Relaxed surfaces of Zn6As3ClBr2 (I212121)

Miller indices refer to the conventional cell with roughly a = 5.7 Å, b = 5.7 Å, c = 35.3 Å. A slab's termination, or an adsorbate's site, needn't be the most stable one. Unless it was free, the lattice is the bulk crystal's, which may come from another functional.

A (013) slab (12 As, 8 Br, 4 Cl and 24 Zn atoms), relaxed in r2SCAN+rVV10 with the first 19 atoms held:
48
Lattice="5.7008 0 0 2.8504 19.6247 0 0 0 23.3776" pbc="T T F"
Br 2.85 4.438 9.975
Cl 5.701 11.002 9.964
Br 2.85 17.482 9.994
Zn 1.131 6.397 10.589
Zn 4.057 12.918 10.62
Zn 6.832 19.439 10.652
Br 2.85 8.353 11.247
Br 5.701 1.773 11.266
Cl 5.701 14.833 11.276
Zn 7.116 10.435 12.101
Zn 4.276 3.863 12.184
Zn 4.286 16.862 12.157
As 5.701 5.699 12.532
As 2.85 12.249 12.528
As 5.701 18.696 12.573
Zn 1.719 1.039 13.183
Zn 4.569 7.656 13.189
Zn 7.344 14.16 13.186
As 5.701 9.624 13.799
As 3.345 9.775 6.746
As 6.1 3.215 6.77
As 6.117 16.265 6.777
Zn 4.411 1.909 7.611
Zn 1.665 8.459 7.591
Zn 4.398 14.998 7.604
Zn 5.38 5.177 7.734
Zn 2.574 11.706 7.71
Zn 5.384 18.217 7.743
As 5.718 7.263 8.694
As 2.833 0.655 8.751
As 2.839 13.745 8.762
Zn 1.391 2.579 8.865
Zn 4.366 9.256 8.864
Zn 7.077 15.644 8.895
As 2.773 3.056 13.834
As 2.785 16.121 13.833
Zn 1.411 4.964 14.296
Zn 4.296 11.5 14.26
Zn 7.127 18.008 14.343
Cl 5.677 13.563 14.957
Zn 4.637 15.657 15.143
Br 5.702 0.42 15.202
Zn 4.583 2.628 15.222
Br 2.892 6.997 15.17
Zn 1.806 9.217 15.195
Cl 5.895 17.137 16.257
Br 5.863 4.238 16.418
Br 3.083 10.807 16.412

A (016) slab (36 As, 24 Br, 12 Cl and 72 Zn atoms), relaxed in r2SCAN+rVV10 with the first 48 atoms held:
144
Lattice="5.7008 0 0 0 49.1739 0 0 0 24.6286" pbc="T T F"
Zn 1.425 3.748 11.066
Zn 1.436 36.619 11.066
Zn 1.415 20.137 11.154
As 2.85 34.747 11.244
As 2.85 1.895 11.311
Br 2.85 6.021 11.284
Zn 1.131 8.073 11.254
Br 2.85 10.137 11.266
As 2.85 14.238 11.263
Zn 1.643 16.259 11.29
As 2.85 18.28 11.317
Br 2.85 22.381 11.314
Zn 1.131 24.445 11.327
Br 2.85 26.498 11.296
As 2.85 30.623 11.27
Zn 1.719 32.687 11.282
Cl 2.85 38.821 11.267
Zn 1.207 40.846 11.29
Cl 2.85 42.871 11.314
As 2.85 46.945 11.336
Zn 1.719 49.005 11.299
Zn 1.415 12.382 11.426
Zn 1.425 28.77 11.515
Zn 1.436 45.073 11.515
Zn 4.286 14.015 13.114
Zn 4.276 30.318 13.114
Zn 4.265 46.706 13.202
Br 0 3.893 13.344
As 0 8.019 13.317
Zn 4.569 10.083 13.33
As 0 12.143 13.292
Cl 0 16.217 13.315
Zn 4.057 18.242 13.338
Zn 4.569 26.401 13.347
Br 0 32.591 13.332
Zn 3.982 34.643 13.302
Br 0 36.707 13.314
As 0 40.808 13.311
Zn 4.494 42.829 13.338
Zn 3.982 1.841 13.374
Cl 0 20.267 13.362
As 0 24.341 13.384
As 0 28.465 13.359
As 0 44.85 13.365
Br 0 48.951 13.362
Zn 4.265 38.952 13.474
Zn 4.276 6.166 13.563
Zn 4.286 22.469 13.563
As 3.252 10.104 6.536
As 3.199 26.351 6.461
As 3.186 42.836 6.479
As 3.298 30.784 6.811
As 3.364 14.511 6.878
Zn 2.613 28.54 6.917
As 3.401 47.189 6.867
Br 2.952 5.935 7.047
Zn 2.637 12.288 6.956
Zn 2.551 45.005 7.004
Br 2.948 22.314 7.096
Br 2.897 1.882 7.181
Br 2.919 18.281 7.196
Cl 3.005 34.917 7.249
Cl 2.961 38.733 7.255
Zn 1.643 8.956 7.709
Zn 1.646 25.195 7.712
Zn 1.648 41.666 7.723
Zn 1.778 3.961 7.771
Zn 1.788 20.327 7.83
Zn 1.866 36.8 7.797
Zn 1.752 48.497 7.766
Zn 1.659 15.615 7.935
Zn 1.486 31.668 7.859
Zn 4.38 26.379 8.522
Zn 4.41 42.833 8.511
Zn 4.385 10.155 8.638
Zn 4.718 38.946 8.828
Zn 4.701 6.168 8.858
Zn 4.703 22.485 8.912
Zn 3.814 30.368 9.127
As 5.666 4.049 9.212
As 0.009 8.257 9.197
Zn 3.885 13.997 9.158
As 0.021 24.57 9.248
Br 0.037 28.561 9.229
As 0.013 36.853 9.188
As 0.028 41.012 9.247
Br 0.081 44.951 9.244
Zn 3.82 46.773 9.187
Cl 5.651 12.198 9.336
Cl 0.038 16.35 9.312
As 5.678 20.38 9.275
Br 5.626 32.7 9.284
Zn 4.191 35.061 9.327
Br 5.699 49.117 9.281
Zn 4.235 2.186 9.431
Zn 4.212 18.538 9.418
Zn 1.385 7.728 15.198
Zn 1.362 40.55 15.211
Br 2.849 9.971 15.348
Zn 1.34 24.027 15.302
Br 2.776 26.388 15.345
Cl 2.889 42.738 15.317
Cl 2.801 46.89 15.292
As 2.86 1.657 15.432
As 2.816 5.866 15.417
Zn 0.969 12.316 15.441
Br 2.931 14.137 15.384
As 2.878 18.077 15.382
As 2.863 22.235 15.44
Br 2.888 30.528 15.4
As 2.872 34.518 15.381
As 2.827 38.708 15.354
Zn 0.963 28.72 15.501
Zn 1.034 45.092 15.471
Zn 1.852 36.603 15.716
Zn 1.851 3.747 15.77
Zn 1.868 20.143 15.801
Zn 1.534 48.933 15.99
Zn 1.559 16.255 16.118
Zn 1.529 32.71 16.106
Zn 4.509 43.473 16.693
Zn 4.716 22.288 16.831
Zn 4.337 27.42 16.769
Zn 4.638 38.761 16.799
Zn 4.494 0.958 16.92
Zn 4.628 5.953 16.857
Zn 4.603 10.592 16.862
Zn 4.498 17.422 16.905
Zn 4.496 33.894 16.917
Br 0.046 8.032 17.447
Cl 0.111 20.355 17.373
Cl 0.154 24.171 17.38
Br 0.069 40.808 17.432
Br 0.098 36.774 17.532
Br 0.101 3.979 17.581
Zn 5.402 14.083 17.625
Zn 5.463 30.548 17.712
Zn 5.488 46.8 17.673
As 0.55 11.899 17.762
As 0.448 28.304 17.817
As 0.513 44.578 17.751
As 0.402 48.984 18.092
As 0.336 16.253 18.15
As 0.349 32.737 18.167

A (103) slab (18 As, 12 Br, 6 Cl and 36 Zn atoms), relaxed in r2SCAN+rVV10 with the first 29 atoms held:
72
Lattice="5.7011 0 0 -2.8505 19.6246 0 0 0 28.5108" pbc="T T F"
Zn 2.87 18.084 11.224
Zn 2.851 4.939 11.278
Cl 4.276 2.928 12.131
Br 1.425 9.409 12.101
Br -1.425 15.989 12.12
Zn -0.251 7.432 12.739
Zn 2.599 1.014 12.776
Zn 2.538 14.035 12.758
Cl 1.425 5.518 13.384
Br -1.425 12.082 13.395
Br 1.425 18.662 13.414
Zn 0 3.507 14.237
Zn 2.87 9.987 14.291
Zn -0.019 16.586 14.319
As 1.425 1.691 14.699
As 4.276 8.138 14.653
As 1.425 14.766 14.695
Zn 3.102 6.199 15.286
Zn 0.313 12.793 15.323
Zn -2.599 19.388 15.36
As 4.276 4.271 15.948
As 1.425 10.821 15.952
As -1.425 17.449 15.993
Zn -0.019 9.001 16.327
Zn 2.851 2.455 16.41
Zn 2.87 15.6 16.356
Br 1.425 6.925 17.232
Cl 4.276 0.444 17.262
Br -1.425 13.505 17.251
Br 1.603 11.747 6.923
Br -1.231 18.424 6.934
Cl 4.498 5.292 7.113
Br 4.325 1.575 8.188
Zn 3.233 3.808 8.224
Zn 0.354 10.181 8.206
Br -1.397 14.62 8.173
Zn 3.194 16.837 8.169
Cl 1.398 8.083 8.362
Zn 2.849 12.553 9.011
Zn 0.011 19.162 9.041
Zn 0.028 6.061 9.05
As -1.498 10.657 9.522
As 1.387 4.182 9.578
As 1.384 17.278 9.555
Zn 0.31 2.155 10.136
Zn 0.345 15.229 10.118
Zn 3.131 8.647 10.165
As 1.49 0.259 10.838
As 4.309 6.727 10.82
As 1.463 13.281 10.798
Zn -0.074 11.533 11.199
Zn -0.419 5.327 17.755
Zn 2.644 11.557 17.819
Zn -0.108 18.248 17.771
Br 4.305 9.586 18.588
Br 1.481 16.147 18.583
Cl 1.729 2.929 18.677
As 1.455 12.32 19.738
Zn 0.058 14.268 19.745
As 4.231 5.756 19.807
Zn 2.904 7.739 19.834
As -1.287 18.868 19.75
Zn 0.255 1.224 19.89
Zn 3.593 3.518 20.279
Zn 1.046 10.258 20.727
Zn -1.704 16.792 20.703
Zn 3.208 0.39 20.918
Zn 3.036 13.54 20.911
Zn 0.151 6.936 20.96
As 4.653 1.993 21.704
As 1.741 8.356 21.827
As -1.023 14.882 21.792

A (110) slab (18 As, 12 Br, 6 Cl and 36 Zn atoms), relaxed in r2SCAN+rVV10 with the first 24 atoms held:
72
Lattice="8.0623 0 0 -4.0312 17.6635 0 0 0 24.4602" pbc="T T F"
Zn 6.834 0 11.001
Zn 2.853 5.952 11.037
Zn -1.193 11.712 11.052
Br 1.008 1.481 11.222
As 5.039 1.502 11.222
As 1.008 7.399 11.222
Cl 5.039 7.393 11.222
Br 1.008 13.213 11.222
As 5.039 13.181 11.222
Zn 3.244 0 11.443
Zn -0.838 5.952 11.407
Zn 3.208 11.712 11.392
Zn 5.26 2.976 13.043
Zn -2.829 14.687 13.016
Zn 1.162 8.832 13.084
As -1.008 4.482 13.238
Br 3.024 4.45 13.238
Cl -1.008 10.27 13.238
As 3.024 10.265 13.238
As -1.008 16.162 13.238
Br 3.024 16.183 13.238
Zn 0.787 2.976 13.432
Zn 4.885 8.832 13.392
Zn 0.814 14.687 13.459
As 0.941 1.749 6.531
As 4.9 7.685 6.514
As 0.976 13.422 6.52
Br 5.084 1.5 7.241
Br -3.006 13.21 7.245
Cl 0.937 7.355 7.373
Zn 2.783 0.7 7.512
Zn -1.263 6.708 7.471
Zn 2.758 12.341 7.58
Zn 7.664 0.274 7.714
Zn 3.644 6.171 7.722
Zn -0.477 12.061 7.711
Zn 1.239 3.227 8.347
Zn 1.291 14.937 8.297
Zn 5.188 9.141 8.353
Br -1.045 4.619 9.008
Cl 3.012 10.459 9.024
Br -0.994 16.318 9.011
As 3.046 4.483 9.187
As -1.006 10.321 9.161
As 3.075 16.206 9.159
Zn 0.741 8.766 9.342
Zn 4.813 2.935 9.369
Zn -3.235 14.647 9.393
Zn -1.253 5.864 15.114
Zn 2.818 11.691 15.096
Zn -1.26 17.618 15.068
As 1.02 1.516 15.283
As 5.051 7.412 15.269
As 1.065 13.25 15.317
Cl 0.992 7.566 15.408
Br 5.013 1.644 15.453
Br -3.016 13.352 15.478
Zn 3.192 6.193 16.059
Zn 7.294 0.261 16.157
Zn -0.737 12.013 16.178
Zn 1.573 3.243 16.734
Zn 5.656 9.1 16.733
Zn 1.608 14.984 16.764
Zn 0.804 9.472 16.878
Zn 4.745 3.694 16.957
Cl 2.989 10.218 17.044
Zn -3.272 15.401 16.979
Br -1.003 4.458 17.245
Br -0.973 16.21 17.223
As 2.887 4.749 17.904
As -1.016 10.486 17.951
As 2.949 16.444 17.966
